Relaxed structures from a DFT study of the aqueous equilibrium [Fe(H2O)6]²⁺ + C2H7NO ⇌ [Fe(C2H7NO)(H2O)4]²⁺ + 2 H2O; ligand, in any protonation state: ethanolamine

They can include metastable forms and fragments. Learned potentials proposed many of the starting structures.

A dissolved species (2 C, 1 Fe, 17 H, 1 N and 6 O atoms, charge +2, quintet), relaxed in B3LYP-D4 in a continuum of water:
27
pbc="F F F"
Fe 0.626 0.834 0.158
N -0.664 -0.555 1.222
C -0.891 -1.935 0.729
C -1.816 -2.016 -0.471
O -1.223 -1.416 -1.638
H -1.571 -0.102 1.379
H -0.238 -0.615 2.151
H 0.083 -2.384 0.489
H -1.352 -2.547 1.522
H -2.023 -3.077 -0.673
H -2.773 -1.511 -0.25
O 1.336 -0.566 -1.338
O 0.058 2.455 1.479
O 2.268 0.375 1.514
O 1.877 2.284 -0.878
O -1.075 1.285 -1.155
H -0.922 1.911 -1.879
H 1.618 3.212 -0.762
H 0.54 -1.074 -1.62
H 0.306 2.393 2.415
H 2.895 1.09 1.713
H -1.676 -1.739 -2.432
H -0.871 2.739 1.473
H -1.294 0.421 -1.572
H 1.976 2.158 -1.836
H 1.988 -1.222 -1.046
H 2.815 -0.399 1.305

A dissolved species (2 C, 1 Fe, 15 H, 1 N and 5 O atoms, charge +2, quintet), relaxed in B3LYP-D4 in a continuum of water:
24
pbc="F F F"
Fe -0.563 0.53 0.041
N 0.293 -1.123 1.139
C 1.654 -1.391 0.622
C 1.642 -1.368 -0.893
O 1.118 -0.088 -1.299
H 0.332 -0.936 2.144
H -0.294 -1.955 1.03
H 2.042 -2.362 0.968
H 2.322 -0.603 1.001
H 0.998 -2.17 -1.291
H 2.661 -1.5 -1.287
O 0.754 1.982 0.972
O -1.949 -0.758 -1.018
O -1.052 2.074 -1.359
O -2.113 1.005 1.44
H -2.821 0.356 1.586
H -1.339 1.795 -2.244
H 0.422 2.481 1.735
H -1.61 -1.248 -1.784
H -1.862 1.325 2.322
H -2.803 -0.391 -1.299
H 0.913 -0.101 -2.247
H -0.387 2.768 -1.502
H 1.642 1.678 1.222

A dissolved species (2 C, 1 Fe, 17 H, 1 N and 6 O atoms, charge +2, quintet), relaxed in B3LYP-D4 in a continuum of water:
27
pbc="F F F"
Fe 0.809 -0.491 -0.473
N -1.298 -0.746 0.019
C -2.234 0.395 0.158
C -2.026 1.207 1.421
O -0.765 1.902 1.404
H -1.652 -1.361 -0.72
H -1.338 -1.316 0.871
H -3.273 0.03 0.187
H -2.134 1.039 -0.728
H -2.066 0.55 2.308
H -2.843 1.941 1.497
O 1.086 -2.604 -0.011
O 0.529 1.613 -1.01
O 0.549 -1.026 -2.549
O 1.313 0.161 1.535
O 2.943 -0.322 -0.87
H 1.828 -3.053 -0.448
H 0.615 0.83 1.738
H 0.142 2.057 -0.224
H 0.012 -0.438 -3.105
H 3.413 0.384 -0.398
H -0.789 2.628 2.046
H 1.263 -0.509 2.234
H 0.255 -1.927 -2.759
H 1.153 -2.846 0.926
H 3.176 -0.207 -1.806
H 1.329 2.108 -1.244

A dissolved species (2 C, 1 Fe, 15 H, 1 N and 5 O atoms, charge +2, quintet), relaxed in B3LYP-D4 in a continuum of water:
24
pbc="F F F"
Fe 0.706 0.069 0.316
N -1.371 -0.21 0.844
C -2.111 -0.719 -0.333
C -1.695 0.048 -1.571
O -0.266 -0.085 -1.697
H -1.775 0.678 1.157
H -1.476 -0.857 1.63
H -1.862 -1.784 -0.455
H -3.201 -0.636 -0.201
H -1.956 1.115 -1.476
H -2.191 -0.363 -2.463
O 0.547 2.232 0.201
O 1.065 -2.066 0.345
O 2.6 0.299 -0.654
O 1.465 0.197 2.315
H 0.066 0.538 -2.362
H -0.273 2.594 -0.173
H 0.719 2.75 1.004
H 1.908 -2.403 0.69
H 0.897 -2.563 -0.472
H 2.739 1.131 -1.136
H 2.876 -0.408 -1.26
H 1.319 -0.55 2.917
H 1.272 0.995 2.834

A dissolved species (2 C, 1 Fe, 17 H, 1 N and 6 O atoms, charge +2, quintet), relaxed in B3LYP-D4 in a continuum of water:
27
pbc="F F F"
Fe 0.298 1.131 -0.249
N 0.021 -2.25 1.336
C -0.468 -2.775 0.05
C -1.208 -1.727 -0.764
O -0.354 -0.665 -1.231
H 0.561 -2.97 1.822
H -0.771 -2.032 1.947
H 0.396 -3.141 -0.528
H -1.152 -3.63 0.19
H -1.994 -1.246 -0.165
H -1.682 -2.206 -1.634
O 1.945 1.218 -1.677
O -0.893 2.23 -1.672
O 1.411 -0.048 1.065
O 0.909 3.022 0.591
O -1.416 1.159 1.113
H 0.253 -1.007 -1.906
H 2.692 1.79 -1.439
H 2.345 0.369 -1.927
H -1.627 1.728 -2.063
H -1.285 3.059 -1.353
H 0.89 -0.948 1.218
H 1.58 0.331 1.941
H 1.817 3.33 0.439
H 0.729 3.19 1.53
H -1.658 0.308 1.511
H -1.341 1.779 1.857

A dissolved species with 12 outer waters (2 C, 1 Fe, 39 H, 1 N and 17 O atoms, charge +2, quintet), relaxed in B3LYP-D4 in a continuum of water:
60
pbc="F F F"
Fe 0.188 -0.47 1.322
N 1.293 -2.027 2.367
C 2.661 -2.15 1.822
C 2.617 -2.107 0.308
O 1.974 -0.884 -0.081
H 1.331 -1.838 3.372
H 0.793 -2.914 2.264
H 3.152 -3.082 2.148
H 3.254 -1.304 2.199
H 2.045 -2.962 -0.09
H 3.639 -2.146 -0.103
O 1.407 1.022 2.338
O -1.036 -2.001 0.388
O -0.541 0.975 -0.051
O -1.253 -0.132 2.889
H -2.218 -0.116 2.652
H -1.09 0.632 -0.804
H 0.89 1.734 2.773
H -0.782 -2.188 -0.549
H -1.083 0.736 3.316
H -1.997 -1.804 0.334
H 1.86 -0.872 -1.069
H 0.146 1.579 -0.455
H 2.117 1.427 1.798
O -0.556 2.491 3.537
H -1.072 2.879 2.789
H -0.623 3.109 4.279
O 1.749 -0.877 -2.748
H 1.507 0.023 -3.101
H 2.544 -1.158 -3.226
O 3.254 1.489 0.357
H 4.222 1.493 0.331
H 2.965 0.566 0.154
O 1.247 2.678 -1.063
H 0.933 3.535 -0.683
H 2.074 2.427 -0.591
O 1.041 1.592 -3.549
H 1.083 2.079 -2.688
H 0.107 1.617 -3.808
O -1.159 -4.507 -3.742
H -0.611 -5.276 -3.519
H -1.053 -4.404 -4.701
O -0.542 -2.256 -2.28
H -0.721 -3.057 -2.825
H 0.333 -1.896 -2.555
O -1.759 3.133 1.185
H -2.721 3.178 1.08
H -1.471 2.302 0.735
O 0.111 4.871 0.116
H -0.279 5.508 -0.501
H -0.651 4.366 0.486
O -3.858 0.058 2.214
H -4.461 -0.443 2.784
H -3.895 -0.395 1.336
O -2.063 -0.052 -2.047
H -2.247 0.435 -2.864
H -1.552 -0.865 -2.303
O -3.659 -1.205 -0.181
H -4.315 -1.819 -0.541
H -3.267 -0.73 -0.954

A dissolved species with 12 outer waters (2 C, 1 Fe, 41 H, 1 N and 18 O atoms, charge +2, quintet), relaxed in B3LYP-D4 in a continuum of water:
63
pbc="F F F"
Fe 0.216 0.384 0.546
N -0.88 -1.198 1.595
C -1.245 -2.483 0.954
C -2.41 -2.366 -0.011
O -2.069 -1.538 -1.127
H -1.723 -0.773 1.996
H -0.286 -1.403 2.402
H -0.361 -2.872 0.43
H -1.53 -3.223 1.719
H -2.672 -3.377 -0.362
H -3.29 -1.945 0.507
O 0.512 -0.77 -1.313
O -0.102 1.645 2.296
O 2.123 -0.354 1.328
O 1.312 1.908 -0.449
O -1.76 1.007 -0.285
H -1.759 1.635 -1.05
H 1.422 2.769 0.003
H -0.341 -1.246 -1.441
H 0.305 1.286 3.128
H 2.725 0.354 1.662
H -2.762 -1.6 -1.84
H -1.071 1.769 2.448
H -2.047 0.139 -0.667
H 1.162 2.033 -1.413
H 1.224 -1.439 -1.173
H 2.586 -0.898 0.652
O 2.176 1.411 -5.355
H 3.135 1.414 -5.205
H 2.021 0.632 -5.913
O -1.741 2.438 -2.591
H -1.724 3.407 -2.62
H -0.839 2.135 -2.879
O 1.342 0.696 4.378
H 2.154 1.017 3.929
H 1.365 -0.272 4.249
O 0.692 1.41 -3.039
H 1.238 1.37 -3.86
H 0.683 0.511 -2.644
O 1.625 3.649 1.627
H 0.871 3.116 1.975
H 1.473 4.563 1.907
O -3.91 -1.513 -3.054
H -3.691 -2.06 -3.824
H -3.871 -0.576 -3.378
O -2.803 1.898 2.09
H -2.613 1.547 1.187
H -3.351 1.223 2.517
O -3.78 1.088 -3.87
H -4.6 1.566 -3.672
H -3.068 1.606 -3.422
O 3.324 1.702 2.617
H 4.265 1.908 2.714
H 2.891 2.524 2.286
O 2.614 -2.305 -0.518
H 3.361 -2.616 -1.049
H 2.394 -3.035 0.118
O 1.937 -4.106 1.418
H 1.074 -4.514 1.25
H 1.783 -3.488 2.169
O 1.744 -2.087 3.389
H 1.983 -1.461 2.66
H 2.566 -2.24 3.878
